Relaxed structures: AgAl with Cu on 1 of 10 Ag sites and Sb on 1 of 10 Al sites

The cell and atoms relaxed within their starting symmetry. The learned potential PET-MAD chose the sites of any additives.

The crystal (Ag9Al9CuSb), relaxed in r2SCAN:
20
Lattice="5.1097 -0.0138 0.0001 2.5348 7.4233 -0.0121 1.6957 2.9531 8.8582" pbc="T T T"
Al 3.394 2.95 1.149
Al 6.082 7.411 1.133
Al 0.792 1.644 1.228
Al 5.881 4.424 1.151
Al 3.345 5.819 1.163
Ag 2.58 1.477 3.229
Cu 5.028 3.013 3.183
Ag 5.116 5.944 3.214
Ag 7.714 7.416 3.24
Ag 2.488 4.391 3.26
Ag 1.575 2.934 5.502
Ag 4.288 4.464 5.471
Ag 6.817 8.852 5.484
Ag 6.843 5.904 5.604
Ag 4.285 7.405 5.61
Sb 3.398 2.965 7.794
Al 5.956 4.511 7.759
Al 3.396 5.989 7.777
Al 5.94 7.328 7.758
Al 8.482 8.785 7.755
